Relaxed crystal structures

Be4Sb2SiTe3 (I-4m2), relaxed in r2SCAN:
{"group": "I-4m2", "cell": {"a": 4.055, "c": 28.504}, "sites": [["Si", "2a", 0, 0, 0], ["Sb", "4f", 0, 0.5, 0.0559], ["Be", "4e", 0, 0, 0.3975], ["Te", "4f", 0, 0.5, 0.8482], ["Be", "4e", 0, 0, 0.2009], ["Te", "2c", 0, 0.5, 0.25]]}

Be4GeSiSe4 (R3m), relaxed in r2SCAN:
{"group": "R3m", "cell": {"a": 3.724, "c": 45.501}, "sites": [["Si", "3a", 0, 0, 0], ["Se", "3a", 0, 0, 0.0536], ["Be", "3a", 0, 0, 0.4029], ["Se", "3a", 0, 0, 0.4515], ["Be", "3a", 0, 0, 0.8013], ["Se", "3a", 0, 0, 0.8498], ["Be", "3a", 0, 0, 0.1995], ["Se", "3a", 0, 0, 0.2481], ["Be", "3a", 0, 0, 0.5976], ["Ge", "3a", 0, 0, 0.648]]}

Be8GeSi2As2Se7 (P-4m2), relaxed in r2SCAN:
{"group": "P-4m2", "cell": {"a": 3.718, "c": 26.039}, "sites": [["Ge", "1a", 0, 0, 0], ["Si", "2g", 0, 0.5, 0.0549], ["As", "2f", 0.5, 0.5, 0.1106], ["Be", "2g", 0, 0.5, 0.842], ["Se", "2e", 0, 0, 0.2071], ["Be", "2g", 0, 0.5, 0.2559], ["Se", "2f", 0.5, 0.5, 0.3047], ["Be", "2g", 0, 0.5, 0.6464], ["Se", "2e", 0, 0, 0.4024], ["Be", "2g", 0, 0.5, 0.4512], ["Se", "1c", 0.5, 0.5, 0.5]]}

Be8GeSi2As2Se7 (Pmm2), relaxed in r2SCAN:
{"group": "Pmm2", "cell": {"a": 3.722, "b": 3.724, "c": 26.03}, "sites": [["Si", "1a", 0, 0, 0], ["Ge", "1b", 0, 0.5, 0.0551], ["As", "1d", 0.5, 0.5, 0.1136], ["Be", "1c", 0.5, 0, 0.16], ["Se", "1a", 0, 0, 0.2093], ["Be", "1b", 0, 0.5, 0.2581], ["Se", "1d", 0.5, 0.5, 0.3069], ["Be", "1c", 0.5, 0, 0.3557], ["Se", "1a", 0, 0, 0.4045], ["Be", "1b", 0, 0.5, 0.4533], ["Se", "1d", 0.5, 0.5, 0.5021], ["Be", "1c", 0.5, 0, 0.5508], ["Se", "1a", 0, 0, 0.5997], ["Be", "1b", 0, 0.5, 0.6484], ["Se", "1d", 0.5, 0.5, 0.6973], ["Be", "1c", 0.5, 0, 0.746], ["Se", "1a", 0, 0, 0.7949], ["Be", "1b", 0, 0.5, 0.8439], ["As", "1d", 0.5, 0.5, 0.8912], ["Si", "1c", 0.5, 0, 0.947]]}

Be8GeSi2As2Se7 (Pmn21), relaxed in r2SCAN:
{"group": "Pmn2_1", "cell": {"a": 3.701, "b": 31.899, "c": 6.108}, "sites": [["Si", "2a", 0, 0.0205, -0.0156], ["Ge", "2a", 0, 0.0179, 0.3672], ["Si", "2a", 0, 0.0878, 0.5], ["As", "2a", 0, 0.0912, 0.8811], ["Be", "2a", 0, 0.222, 0.0045], ["Se", "2a", 0, 0.222, 0.3774], ["Be", "2a", 0, 0.2877, 0.5045], ["Se", "2a", 0, 0.2879, 0.8773], ["Be", "2a", 0, 0.4183, 0.0042], ["Se", "2a", 0, 0.4179, 0.3771], ["Be", "2a", 0, 0.4836, 0.5042], ["Se", "2a", 0, 0.4841, 0.8771], ["Be", "2a", 0, 0.6144, 0.0042], ["Se", "2a", 0, 0.614, 0.3772], ["Be", "2a", 0, 0.6798, 0.5042], ["Se", "2a", 0, 0.6801, 0.8772], ["Be", "2a", 0, 0.8098, 0.0085], ["Se", "2a", 0, 0.8103, 0.3772], ["Be", "2a", 0, 0.8773, 0.4947], ["As", "2a", 0, 0.8749, 0.8632]]}
